Relaxed structures from a DFT study of Co substituting for Al at the Σ5 (310)[001] symmetric tilt grain boundary in CsCl-type RuAl

They can include metastable forms and reference structures, such as a clean host or a free molecule. Learned potentials proposed many of the starting structures, and made any amorphous part.

A slab (Al77CoRu78, net moment 2.3 μB), relaxed in r2SCAN with the first 24 atoms held:
156
Lattice="8.9491 0 0 0 9.4332 0 0 0 37.64" pbc="T T F"
Al 0.002 8.624 17.707
Al 2.985 8.624 17.707
Al 5.968 8.624 17.707
Ru 1.493 3.805 18.046
Ru 4.476 3.805 18.046
Ru 7.459 3.805 18.046
Al 0.002 1.776 18.647
Al 2.985 1.776 18.647
Al 5.968 1.776 18.647
Ru 0.002 6.536 18.913
Ru 2.985 6.536 18.913
Ru 5.968 6.536 18.913
Ru 1.493 8.679 19.827
Ru 4.476 8.679 19.827
Ru 7.459 8.679 19.827
Al 0.002 4.094 20.071
Al 2.985 4.094 20.071
Al 5.968 4.094 20.071
Ru 1.493 5.921 20.908
Ru 4.476 5.921 20.908
Ru 7.459 5.921 20.908
Al 0.002 0.979 21.171
Al 2.985 0.979 21.171
Al 5.968 0.979 21.171
Ru 0.003 2.743 6.478
Ru 3.014 2.725 6.491
Ru 5.941 2.725 6.491
Ru 1.49 0.95 7.491
Ru 4.478 0.94 7.482
Ru 7.466 0.95 7.491
Al 0.002 5.387 7.608
Al 2.978 5.394 7.607
Al 5.975 5.394 7.608
Ru 1.494 3.553 8.384
Ru 4.477 3.559 8.379
Ru 7.46 3.553 8.384
Al 0.002 8.407 8.428
Al 2.979 8.402 8.436
Al 5.975 8.402 8.436
Ru 1.492 6.487 9.236
Ru 4.477 6.485 9.233
Ru 7.463 6.487 9.236
Al 0.002 1.702 9.437
Al 2.983 1.7 9.435
Al 5.97 1.7 9.435
Al 0.002 4.638 10.334
Al 2.982 4.64 10.336
Al 5.971 4.64 10.335
Ru 1.493 9.276 10.32
Ru 4.477 9.275 10.316
Ru 7.461 9.276 10.321
Ru 1.494 2.732 11.219
Ru 4.476 2.732 11.215
Ru 7.459 2.732 11.219
Al 0.002 7.4 11.218
Al 2.985 7.401 11.216
Al 5.968 7.401 11.216
Al 0.002 0.843 12.197
Al 2.986 0.843 12.194
Al 5.967 0.843 12.194
Ru 1.493 5.553 12.2
Ru 4.476 5.555 12.198
Ru 7.46 5.553 12.2
Al 0.002 3.636 13.098
Al 2.986 3.636 13.097
Al 5.967 3.636 13.097
Ru 1.494 8.38 13.118
Ru 4.476 8.38 13.117
Ru 7.459 8.38 13.118
Ru 1.494 1.783 14.085
Ru 4.476 1.783 14.084
Ru 7.458 1.783 14.085
Al 0.002 6.534 14.093
Al 2.985 6.534 14.092
Al 5.967 6.534 14.092
Ru 1.493 4.601 14.954
Ru 4.476 4.601 14.954
Ru 7.459 4.601 14.954
Al 0.002 9.306 14.994
Al 2.985 9.306 14.994
Al 5.967 9.306 14.994
Al 0.002 2.809 15.983
Al 2.985 2.809 15.983
Al 5.968 2.809 15.983
Ru 1.493 7.439 16.049
Ru 4.476 7.439 16.049
Ru 7.459 7.439 16.049
Al 0.001 5.479 16.72
Al 2.984 5.479 16.72
Al 5.967 5.479 16.72
Ru 1.493 0.942 16.873
Ru 4.476 0.942 16.873
Ru 7.46 0.942 16.873
Ru 1.493 2.96 21.757
Ru 4.476 2.96 21.759
Ru 7.459 2.96 21.757
Al 0.001 7.743 21.86
Al 2.984 7.743 21.859
Al 5.968 7.743 21.86
Al 0.002 4.818 22.835
Al 2.985 4.816 22.834
Al 5.968 4.816 22.834
Ru 1.492 0.104 22.894
Ru 4.476 0.104 22.893
Ru 7.46 0.104 22.894
Ru 1.494 6.716 23.723
Ru 4.476 6.713 23.721
Ru 7.457 6.715 23.723
Al 0.002 2.026 23.754
Al 2.984 2.025 23.754
Al 5.97 2.025 23.754
Ru 1.494 3.87 24.698
Ru 4.477 3.869 24.695
Ru 7.459 3.87 24.698
Al 2.986 8.563 24.747
Al 5.968 8.563 24.747
Al 0.001 8.561 24.751
Ru 4.477 1.042 25.65
Al 0.003 5.777 25.608
Al 2.988 5.776 25.613
Al 5.966 5.776 25.613
Ru 1.493 1.041 25.652
Ru 7.461 1.042 25.652
Al 0.003 2.912 26.593
Al 2.985 2.908 26.596
Al 5.969 2.909 26.596
Ru 1.5 7.641 26.606
Ru 4.477 7.641 26.602
Ru 7.454 7.641 26.607
Al 0.004 0.086 27.536
Al 2.993 0.094 27.534
Al 5.963 0.094 27.534
Ru 1.495 4.804 27.478
Ru 4.477 4.796 27.479
Ru 7.46 4.805 27.478
Al 3.007 6.649 28.447
Al 5.947 6.649 28.448
Al 0.003 6.663 28.422
Ru 1.491 1.997 28.552
Ru 4.478 2.007 28.557
Ru 7.465 1.997 28.552
Al 0.003 3.886 29.333
Al 2.982 3.885 29.357
Al 5.973 3.885 29.356
Ru 1.496 8.52 29.488
Ru 4.478 8.546 29.495
Ru 7.46 8.521 29.485
Al 0.003 0.912 30.184
Al 2.981 0.927 30.164
Al 5.974 0.927 30.164
Ru 1.471 5.722 30.309
Ru 7.487 5.722 30.31
Ru 4.479 5.684 30.361
Co 0.002 7.499 31.206
Al 2.971 7.465 31.177
Al 5.986 7.466 31.176
